Relaxed surfaces of MgY2Rh2 (P4/mbm)

Miller indices refer to the conventional cell with roughly a = 7.5 Å, c = 3.6 Å. A slab's termination, or an adsorbate's site, needn't be the most stable one. Unless it was free, the lattice is the bulk crystal's, which may come from another functional.

A (100) slab (4 Mg, 8 Rh and 8 Y atoms), relaxed in RPBE:
20
Lattice="3.8056 0 0 0 15.204 0 0 0 22.902" pbc="T T F"
Mg 0 14.835 7.857
Y 1.903 10.295 8.842
Rh 0 4.532 8.941
Y 1.903 2.49 8.962
Rh 0 12.301 8.969
Y 1.903 6.376 10.013
Rh 0 8.795 10.324
Y 1.903 13.942 10.372
Rh 0 1.041 10.513
Mg 0 3.801 11.451
Mg 0 11.403 11.451
Rh 0 6.561 12.389
Y 1.903 8.864 12.53
Rh 0 14.011 12.578
Y 1.903 1.226 12.889
Y 1.903 5.112 13.94
Rh 0 10.505 13.933
Rh 0 3.07 13.961
Y 1.903 12.511 14.06
Mg 0 7.971 15.045

A (100) slab with N added as an adsorbate (8 Mg, 1 N, 16 Rh and 16 Y atoms), relaxed in RPBE with the first 22 atoms held:
41
Lattice="7.6112 0 0 0 15.204 0 0 0 22.902" pbc="T T F"
Mg 0 14.835 6.607
Mg 3.806 14.835 6.607
Y 1.903 10.295 7.592
Y 5.708 10.295 7.592
Y 1.903 2.49 7.712
Y 5.708 2.49 7.712
Rh 0 4.532 7.691
Rh 3.806 4.532 7.691
Rh 0 12.301 7.719
Rh 3.806 12.301 7.719
Y 1.903 6.376 8.763
Y 5.708 6.376 8.763
Rh 0 8.795 9.074
Rh 3.806 8.795 9.074
Y 1.903 13.942 9.122
Y 5.708 13.942 9.122
Rh 0 1.041 9.263
Rh 3.806 1.041 9.263
Mg 0 3.801 10.201
Mg 3.806 3.801 10.201
Mg 0 11.403 10.201
Mg 3.806 11.403 10.201
Rh 0.034 6.547 11.15
Rh 3.772 6.547 11.15
Y 5.708 8.83 11.255
Y 1.903 8.859 11.276
Rh 0.308 14.002 11.403
Rh 3.497 14.002 11.403
N 5.708 14.078 11.449
Y 5.708 1.162 11.576
Y 1.903 1.224 11.674
Rh 3.852 3.088 12.719
Rh 7.565 3.088 12.719
Y 1.903 5.039 12.732
Y 5.708 5.116 12.693
Rh 3.838 10.411 12.678
Rh 7.578 10.411 12.678
Y 1.903 12.355 12.95
Y 5.708 12.458 12.921
Mg 3.814 7.907 13.786
Mg 7.603 7.907 13.786

A (100) slab with N added as an adsorbate (8 Mg, 1 N, 16 Rh and 16 Y atoms), relaxed in RPBE with the first 22 atoms held:
41
Lattice="7.6112 0 0 0 15.204 0 0 0 22.902" pbc="T T F"
Mg 0 14.835 6.607
Mg 3.806 14.835 6.607
Y 1.903 10.295 7.592
Y 5.708 10.295 7.592
Y 1.903 2.49 7.712
Y 5.708 2.49 7.712
Rh 0 4.532 7.691
Rh 3.806 4.532 7.691
Rh 0 12.301 7.719
Rh 3.806 12.301 7.719
Y 1.903 6.376 8.763
Y 5.708 6.376 8.763
Rh 0 8.795 9.074
Rh 3.806 8.795 9.074
Y 1.903 13.942 9.122
Y 5.708 13.942 9.122
Rh 0 1.041 9.263
Rh 3.806 1.041 9.263
Mg 0 3.801 10.201
Mg 3.806 3.801 10.201
Mg 0 11.403 10.201
Mg 3.806 11.403 10.201
Rh 0.141 6.491 10.918
Rh 3.664 6.491 10.918
Y 1.903 8.838 11.275
Rh 3.879 14.014 11.328
Rh 7.538 14.013 11.328
Y 5.709 8.79 11.586
Y 5.708 1.226 11.652
Y 1.903 1.314 11.677
Rh 3.873 3.112 12.707
Rh 7.544 3.112 12.707
Y 1.903 5.069 12.661
Y 5.708 5.448 12.684
Rh 0.192 10.616 12.687
Rh 3.613 10.616 12.687
Y 1.903 12.73 12.815
Y 5.708 12.395 12.858
N 5.708 7.514 13.505
Mg 0.03 8.085 13.923
Mg 3.775 8.085 13.923

A (201) slab with N added as an adsorbate (6 Mg, 1 N, 12 Rh and 12 Y atoms), relaxed in RPBE with the first 16 atoms held:
31
Lattice="7.602 0 0 0 10.7573 0 0 0 22.1672" pbc="T T F"
Y 4.896 0.777 6.694
Y 6.507 6.156 6.694
Rh 5.183 3.687 6.812
Rh 6.22 9.066 6.812
Mg 0.043 2.701 7.17
Mg 3.758 8.079 7.17
Y 2.69 4.918 7.647
Y 1.111 10.297 7.647
Rh 2.733 1.922 7.89
Rh 1.068 7.301 7.89
Rh 6.527 0.707 8.998
Rh 4.876 6.085 8.998
Y 5.072 3.162 9.438
Y 6.331 8.541 9.438
Mg 3.801 0.007 9.834
Mg 0 5.385 9.834
Y 2.535 7.646 10.247
Y 1.303 2.219 10.351
Rh 2.711 4.748 10.561
Rh 0.955 10.02 10.55
N 4.095 0.953 11.744
Rh 6.665 3.733 11.764
Rh 4.98 8.641 11.89
Y 6.234 0.591 11.992
Y 4.958 5.913 12.052
Mg 3.735 2.845 12.484
Mg -0.001 8.217 12.548
Y 2.598 10.567 12.804
Y 1.262 4.993 12.934
Rh 2.575 7.489 12.89
Rh 0.964 2.188 13.066

A (201) slab with N added as an adsorbate (6 Mg, 1 N, 12 Rh and 12 Y atoms), relaxed in RPBE with the first 16 atoms held:
31
Lattice="7.602 0 0 0 10.7573 0 0 0 22.1672" pbc="T T F"
Y 4.896 0.777 6.694
Y 6.507 6.156 6.694
Rh 5.183 3.687 6.812
Rh 6.22 9.066 6.812
Mg 0.043 2.701 7.17
Mg 3.758 8.079 7.17
Y 2.69 4.918 7.647
Y 1.111 10.297 7.647
Rh 2.733 1.922 7.89
Rh 1.068 7.301 7.89
Rh 6.527 0.707 8.998
Rh 4.876 6.085 8.998
Y 5.072 3.162 9.438
Y 6.331 8.541 9.438
Mg 3.801 0.007 9.834
Mg 0 5.385 9.834
Y 1.233 2.249 10.168
Y 2.493 7.606 10.232
Rh 2.745 4.646 10.714
Rh 1.18 10.082 10.682
Rh 4.796 8.779 11.714
Rh 6.564 3.488 11.763
Y 4.966 5.886 12.007
Y 6.426 0.45 12.08
Mg 3.905 2.742 12.528
Rh 1.512 1.617 12.694
Mg 7.589 8.308 12.667
Rh 2.43 6.955 12.85
N 0.7 10.373 12.868
Y 1.084 4.567 13.017
Y 2.765 9.796 13.289

A (201) slab (6 Mg, 12 Rh and 12 Y atoms), relaxed in RPBE with the first 16 atoms held:
30
Lattice="7.602 0 0 0 10.7573 0 0 0 22.1672" pbc="T T F"
Y 4.896 0.777 6.694
Y 6.507 6.156 6.694
Rh 5.183 3.687 6.812
Rh 6.22 9.066 6.812
Mg 0.043 2.701 7.17
Mg 3.758 8.079 7.17
Y 2.69 4.918 7.647
Y 1.111 10.297 7.647
Rh 2.733 1.922 7.89
Rh 1.068 7.301 7.89
Rh 6.527 0.707 8.998
Rh 4.876 6.085 8.998
Y 5.072 3.162 9.438
Y 6.331 8.541 9.438
Mg 3.801 0.007 9.834
Mg 0 5.385 9.834
Y 1.277 2.233 10.237
Y 2.523 7.611 10.233
Rh 2.729 4.694 10.663
Rh 1.067 10.068 10.667
Rh 6.533 3.487 11.78
Rh 4.873 8.865 11.782
Y 6.496 0.487 12.029
Y 4.906 5.866 12.023
Mg 3.85 2.705 12.505
Mg 7.554 8.082 12.506
Rh 1.382 1.718 12.86
Rh 2.416 7.099 12.861
Y 1.1 4.621 12.972
Y 2.703 9.997 12.975

A (310) slab (8 Mg, 16 Rh and 16 Y atoms), relaxed in RPBE:
40
Lattice="3.8056 0 0 0 24.0396 0 0 0 23.5853" pbc="T T F"
Y 1.903 9.799 7.864
Y 1.903 13.727 8.005
Rh 0 21.68 7.981
Mg 0 4.955 8.14
Rh 0 2.003 8.2
Mg 0 16.733 8.363
Y 1.903 23.782 8.409
Rh 0 7.905 8.485
Y 1.903 19.758 8.543
Rh 0 11.678 8.828
Y 1.903 2.825 10.036
Rh 0 14.448 9.964
Y 1.903 6.845 10.275
Rh 0 18.749 10.416
Rh 0 0.507 10.594
Mg 0 21.719 10.607
Mg 0 9.553 10.735
Rh 0 4.74 11.035
Y 1.903 16.464 11.023
Y 1.903 12.326 11.055
Y 1.903 23.734 12.53
Rh 0 7.28 12.55
Y 1.903 19.595 12.562
Mg 0 2.466 12.85
Rh 0 11.513 12.991
Mg 0 14.34 12.978
Rh 0 17.31 13.169
Y 1.903 5.175 13.31
Y 1.903 9.195 13.549
Rh 0 21.611 13.621
Rh 0 0.342 14.757
Y 1.903 16.301 15.042
Rh 0 4.115 15.1
Y 1.903 12.278 15.176
Mg 0 19.326 15.222
Mg 0 7.065 15.445
Rh 0 10.017 15.385
Rh 0 14.38 15.604
Y 1.903 22.333 15.58
Y 1.903 2.22 15.721

A (310) slab with N added as an adsorbate (16 Mg, 1 N, 32 Rh and 32 Y atoms), relaxed in RPBE with the first 42 atoms held:
81
Lattice="7.6112 0 0 0 24.0396 0 0 0 23.5853" pbc="T T F"
Y 1.903 9.799 6.614
Y 5.708 9.799 6.614
Rh 0 21.68 6.731
Rh 3.806 21.68 6.731
Y 1.903 13.727 6.755
Y 5.708 13.727 6.755
Mg 0 4.955 6.89
Mg 3.806 4.955 6.89
Rh 0 2.003 6.95
Rh 3.806 2.003 6.95
Mg 0 16.733 7.113
Mg 3.806 16.733 7.113
Rh 0 7.905 7.235
Rh 3.806 7.905 7.235
Y 1.903 23.782 7.159
Y 5.708 23.782 7.159
Y 1.903 19.758 7.293
Y 5.708 19.758 7.293
Rh 0 11.678 7.578
Rh 3.806 11.678 7.578
Rh 0 14.448 8.714
Rh 3.806 14.448 8.714
Y 1.903 2.825 8.786
Y 5.708 2.825 8.786
Y 1.903 6.845 9.025
Y 5.708 6.845 9.025
Rh 0 18.749 9.166
Rh 3.806 18.749 9.166
Rh 0 0.507 9.344
Rh 3.806 0.507 9.344
Mg 0 21.719 9.357
Mg 3.806 21.719 9.357
Mg 0 9.553 9.485
Mg 3.806 9.553 9.485
Rh 0 4.74 9.785
Rh 3.806 4.74 9.785
Y 1.903 12.326 9.805
Y 5.708 12.326 9.805
Y 1.903 16.464 9.773
Y 5.708 16.464 9.773
Rh 0 7.28 11.3
Rh 3.806 7.28 11.3
Y 5.708 19.592 11.224
Y 5.708 23.852 11.276
Y 1.903 23.708 11.365
Y 1.903 19.568 11.515
Mg 0.043 2.483 11.621
Mg 3.763 2.483 11.621
Mg 0.032 14.372 11.708
Mg 3.773 14.372 11.708
Rh 3.819 11.57 11.769
Rh 7.597 11.57 11.769
Rh 3.95 17.232 11.855
Rh 7.467 17.232 11.855
Y 1.903 5.19 12.074
Y 5.708 5.165 12.076
Rh 3.962 21.715 12.212
Rh 7.454 21.715 12.212
Y 1.903 9.217 12.316
Y 5.708 9.244 12.298
Rh 3.809 0.344 13.492
Rh 7.608 0.344 13.492
Y 1.903 16.873 13.76
Rh 0.021 4.116 13.866
Rh 3.784 4.116 13.866
Y 1.903 12.283 13.933
Y 5.708 12.444 13.948
Y 5.708 16.203 13.905
Mg 4.027 19.318 13.928
Mg 7.389 19.318 13.928
N 1.903 19.362 14.022
Rh 3.839 10.075 14.134
Rh 7.578 10.075 14.134
Mg 3.818 7.093 14.189
Mg 7.599 7.093 14.189
Y 1.903 21.654 14.205
Rh 0.226 14.542 14.276
Rh 3.58 14.542 14.276
Y 5.708 22.381 14.321
Y 5.708 2.199 14.424
Y 1.903 2.157 14.49

A (310) slab with N added as an adsorbate (16 Mg, 1 N, 32 Rh and 32 Y atoms), relaxed in RPBE with the first 42 atoms held:
81
Lattice="7.6112 0 0 0 24.0396 0 0 0 23.5853" pbc="T T F"
Y 1.903 9.799 6.614
Y 5.708 9.799 6.614
Rh 0 21.68 6.731
Rh 3.806 21.68 6.731
Y 1.903 13.727 6.755
Y 5.708 13.727 6.755
Mg 0 4.955 6.89
Mg 3.806 4.955 6.89
Rh 0 2.003 6.95
Rh 3.806 2.003 6.95
Mg 0 16.733 7.113
Mg 3.806 16.733 7.113
Rh 0 7.905 7.235
Rh 3.806 7.905 7.235
Y 1.903 23.782 7.159
Y 5.708 23.782 7.159
Y 1.903 19.758 7.293
Y 5.708 19.758 7.293
Rh 0 11.678 7.578
Rh 3.806 11.678 7.578
Rh 0 14.448 8.714
Rh 3.806 14.448 8.714
Y 1.903 2.825 8.786
Y 5.708 2.825 8.786
Y 1.903 6.845 9.025
Y 5.708 6.845 9.025
Rh 0 18.749 9.166
Rh 3.806 18.749 9.166
Rh 0 0.507 9.344
Rh 3.806 0.507 9.344
Mg 0 21.719 9.357
Mg 3.806 21.719 9.357
Mg 0 9.553 9.485
Mg 3.806 9.553 9.485
Rh 0 4.74 9.785
Rh 3.806 4.74 9.785
Y 1.903 12.326 9.805
Y 5.708 12.326 9.805
Y 1.903 16.464 9.773
Y 5.708 16.464 9.773
Rh 0 7.28 11.3
Rh 3.806 7.28 11.3
Y 1.903 19.604 11.319
Y 5.708 19.574 11.305
Y 1.903 23.727 11.327
Y 5.708 23.701 11.257
Mg 3.867 2.465 11.636
Mg 7.55 2.465 11.636
Rh 3.807 11.511 11.743
Rh 7.609 11.511 11.743
Mg 0.001 14.335 11.733
Mg 3.804 14.335 11.733
Rh 0.01 17.292 11.907
Rh 3.796 17.292 11.907
Y 1.903 5.164 12.029
Y 5.708 5.196 12.071
Y 1.903 9.201 12.286
Y 5.708 9.195 12.3
Rh 3.864 21.549 12.345
Rh 7.552 21.549 12.345
N 1.903 0.302 13.562
Rh 4.149 0.337 13.561
Rh 7.268 0.337 13.561
Rh 0.018 4.202 13.845
Rh 3.787 4.202 13.845
Y 1.903 16.285 13.792
Y 5.708 16.282 13.782
Y 1.903 12.273 13.927
Y 5.708 12.276 13.928
Mg 3.821 19.279 13.963
Mg 7.596 19.279 13.963
Rh 0.006 10.011 14.135
Rh 3.8 10.011 14.135
Mg 0.026 7.089 14.204
Mg 3.779 7.089 14.204
Y 1.903 22.279 14.285
Rh 0.002 14.365 14.368
Rh 3.804 14.365 14.368
Y 5.708 22.276 14.395
Y 1.903 2.289 14.526
Y 5.708 2.395 14.601

A (310) slab with N added as an adsorbate (16 Mg, 1 N, 32 Rh and 32 Y atoms), relaxed in RPBE with the first 42 atoms held:
81
Lattice="7.6112 0 0 0 24.0396 0 0 0 23.5853" pbc="T T F"
Y 1.903 9.799 6.614
Y 5.708 9.799 6.614
Rh 0 21.68 6.731
Rh 3.806 21.68 6.731
Y 1.903 13.727 6.755
Y 5.708 13.727 6.755
Mg 0 4.955 6.89
Mg 3.806 4.955 6.89
Rh 0 2.003 6.95
Rh 3.806 2.003 6.95
Mg 0 16.733 7.113
Mg 3.806 16.733 7.113
Rh 0 7.905 7.235
Rh 3.806 7.905 7.235
Y 1.903 23.782 7.159
Y 5.708 23.782 7.159
Y 1.903 19.758 7.293
Y 5.708 19.758 7.293
Rh 0 11.678 7.578
Rh 3.806 11.678 7.578
Rh 0 14.448 8.714
Rh 3.806 14.448 8.714
Y 1.903 2.825 8.786
Y 5.708 2.825 8.786
Y 1.903 6.845 9.025
Y 5.708 6.845 9.025
Rh 0 18.749 9.166
Rh 3.806 18.749 9.166
Rh 0 0.507 9.344
Rh 3.806 0.507 9.344
Mg 0 21.719 9.357
Mg 3.806 21.719 9.357
Mg 0 9.553 9.485
Mg 3.806 9.553 9.485
Rh 0 4.74 9.785
Rh 3.806 4.74 9.785
Y 1.903 12.326 9.805
Y 5.708 12.326 9.805
Y 1.903 16.464 9.773
Y 5.708 16.464 9.773
Rh 0 7.28 11.3
Rh 3.806 7.28 11.3
Y 1.899 19.6 11.315
Y 5.712 19.6 11.314
Y 1.908 23.697 11.312
Y 5.703 23.697 11.312
Mg 0 2.478 11.559
Mg 3.806 2.463 11.601
Rh 0 11.493 11.736
Rh 3.806 11.501 11.741
Mg 0 14.341 11.732
Mg 3.806 14.332 11.724
Rh 3.806 17.288 11.891
Rh 0 17.367 11.993
Y 1.905 5.178 12.06
Y 5.706 5.178 12.06
Rh 0 21.588 12.227
Y 1.907 9.187 12.299
Y 5.704 9.187 12.299
Rh 3.805 21.557 12.455
Rh 3.806 0.385 13.442
Rh 0 0.472 13.388
Rh 0 4.093 13.818
Rh 3.806 4.134 13.849
Y 1.91 16.262 13.786
Y 5.701 16.262 13.786
Y 1.898 12.262 13.918
Y 5.713 12.262 13.918
Mg 3.806 19.272 13.972
Rh 0 9.987 14.134
Rh 3.805 9.998 14.14
Mg 0 19.221 14.087
Mg 0 7.043 14.199
Mg 3.805 7.065 14.206
Rh 0 14.347 14.375
Rh 3.805 14.335 14.361
Y 1.917 2.22 14.457
Y 5.694 2.22 14.458
Y 1.803 22.318 14.472
Y 5.808 22.318 14.472
N 0 21.173 14.564

A (310) slab (16 Mg, 32 Rh and 32 Y atoms), relaxed in RPBE with the first 42 atoms held:
80
Lattice="7.6112 0 0 0 24.0396 0 0 0 23.5853" pbc="T T F"
Y 1.903 9.799 6.614
Y 5.708 9.799 6.614
Rh 0 21.68 6.731
Rh 3.806 21.68 6.731
Y 1.903 13.727 6.755
Y 5.708 13.727 6.755
Mg 0 4.955 6.89
Mg 3.806 4.955 6.89
Rh 0 2.003 6.95
Rh 3.806 2.003 6.95
Mg 0 16.733 7.113
Mg 3.806 16.733 7.113
Rh 0 7.905 7.235
Rh 3.806 7.905 7.235
Y 1.903 23.782 7.159
Y 5.708 23.782 7.159
Y 1.903 19.758 7.293
Y 5.708 19.758 7.293
Rh 0 11.678 7.578
Rh 3.806 11.678 7.578
Rh 0 14.448 8.714
Rh 3.806 14.448 8.714
Y 1.903 2.825 8.786
Y 5.708 2.825 8.786
Y 1.903 6.845 9.025
Y 5.708 6.845 9.025
Rh 0 18.749 9.166
Rh 3.806 18.749 9.166
Rh 0 0.507 9.344
Rh 3.806 0.507 9.344
Mg 0 21.719 9.357
Mg 3.806 21.719 9.357
Mg 0 9.553 9.485
Mg 3.806 9.553 9.485
Rh 0 4.74 9.785
Rh 3.806 4.74 9.785
Y 1.903 12.326 9.805
Y 5.708 12.326 9.805
Y 1.903 16.464 9.773
Y 5.708 16.464 9.773
Rh 0 7.28 11.3
Rh 3.806 7.28 11.3
Y 1.903 19.598 11.309
Y 5.708 19.598 11.311
Y 1.903 23.732 11.282
Y 5.708 23.731 11.282
Mg -0.001 2.463 11.604
Mg 3.806 2.463 11.604
Rh 0.001 11.51 11.742
Rh 3.805 11.51 11.742
Mg 0 14.34 11.732
Mg 3.805 14.34 11.732
Rh 0.002 17.319 11.916
Rh 3.803 17.319 11.916
Y 1.903 5.168 12.063
Y 5.708 5.169 12.061
Y 1.903 9.195 12.297
Y 5.708 9.194 12.297
Rh 0.001 21.601 12.38
Rh 3.805 21.601 12.38
Rh 0 0.335 13.503
Rh 3.805 0.335 13.503
Y 1.903 16.293 13.786
Y 5.708 16.298 13.783
Rh 3.808 4.123 13.859
Rh 7.609 4.123 13.859
Y 1.903 12.281 13.924
Y 5.708 12.278 13.922
Mg 0.003 19.317 13.973
Mg 3.803 19.317 13.973
Rh 0 10.013 14.132
Rh 3.805 10.013 14.132
Mg 0.001 7.068 14.196
Mg 3.805 7.068 14.196
Y 1.903 22.329 14.333
Y 5.708 22.328 14.333
Rh 3.81 14.376 14.363
Rh 7.607 14.376 14.363
Y 1.903 2.216 14.459
Y 5.708 2.213 14.464
